Relaxed structures: Al0.875Ga0.125Sb/In0.125Al0.875As0.0625Sb0.9375 on GaSb(001)

Each layer is strained to the substrate's lattice, and an alloy is one quasirandom cell.

A superlattice of the two layers (Al43As2Ga3In2Sb46), relaxed in r2SCAN:
96
Lattice="8.6394 0 0 0 8.6394 0 0 0 37.352" pbc="T T T"
Al 0.025 4.316 0.722
Ga 4.295 4.316 0.725
Al 0 0.004 0.771
Al 4.321 0.004 0.772
Sb 2.16 0.003 2.325
Sb 6.48 0.004 2.322
Sb 2.165 4.317 2.307
Sb 6.474 4.317 2.26
Al 2.162 2.163 3.876
Al 6.477 2.174 3.857
Al 2.163 6.476 3.867
Al 6.477 6.467 3.851
Sb 4.326 2.164 5.429
Sb 8.633 2.166 5.426
Sb 4.324 6.476 5.421
Sb 8.635 6.474 5.418
Al 4.322 4.323 6.987
Al 8.636 4.323 6.987
Al 4.324 8.636 6.983
Al 8.634 8.636 6.983
Sb 2.161 0 8.542
Sb 2.159 4.319 8.538
Sb 6.478 4.325 8.546
Sb 6.477 8.632 8.551
Al 2.161 2.165 10.103
Al 6.477 2.163 10.102
Al 2.16 6.473 10.099
Ga 6.474 6.474 10.099
Sb 8.628 6.474 11.646
Sb 4.322 2.17 11.665
Sb 8.635 2.165 11.655
Sb 4.327 6.469 11.656
Ga 4.33 4.322 13.221
Al 8.624 4.322 13.218
Al 4.324 8.637 13.207
Al 8.635 8.637 13.197
Sb 2.156 8.636 14.748
Sb 2.163 4.323 14.754
Sb 6.472 4.321 14.807
Sb 6.483 8.638 14.76
Al 6.48 2.132 16.347
Al 2.159 2.156 16.304
Al 2.159 6.483 16.31
Al 6.48 6.508 16.35
Sb 0.02 2.134 17.891
Sb 4.299 2.123 17.88
Sb 0.02 6.506 17.898
Sb 4.299 6.516 17.887
Al 0.005 4.317 19.408
Al 4.315 4.316 19.371
Al 0.108 0.004 19.507
Al 4.214 0.004 19.505
Sb 2.18 4.312 20.933
Sb 6.46 4.317 20.936
As 2.163 0.009 20.961
Sb 6.478 0.003 20.964
Al 2.178 2.069 22.415
Al 2.177 6.572 22.38
Al 6.46 2.169 22.508
Al 6.459 6.471 22.5
Sb 0.039 6.413 23.947
Sb 0.025 2.227 23.98
Sb 4.277 6.496 24.029
Sb 4.294 2.145 24.061
Al 0.038 4.336 25.599
Al 4.286 4.334 25.603
In 0.021 8.626 25.629
Al 4.296 8.626 25.625
Sb 6.483 4.403 27.134
Sb 2.161 4.321 27.217
Sb 6.392 8.553 27.218
Sb 2.246 0.001 27.301
Al 2.175 2.18 28.812
In 6.468 2.167 28.834
Al 2.174 6.461 28.811
Al 6.467 6.471 28.83
Sb 0.017 6.498 30.375
Sb 4.304 6.481 30.404
Sb 0.102 2.142 30.455
Sb 4.219 2.156 30.485
Al 0.022 4.339 31.935
Al 4.302 4.339 31.968
Al 0.118 8.62 32.017
Al 4.203 8.619 32.022
Sb 2.153 4.339 33.517
Sb 6.489 4.322 33.478
As 2.161 8.62 33.489
Sb 6.48 8.636 33.459
Al 2.161 2.049 34.932
Al 6.482 2.152 35.02
Al 6.482 6.487 35.028
Al 2.16 6.591 34.964
Sb 0.026 2.133 36.535
Sb 4.298 2.143 36.538
Sb 0.019 6.506 36.551
Sb 4.304 6.497 36.554
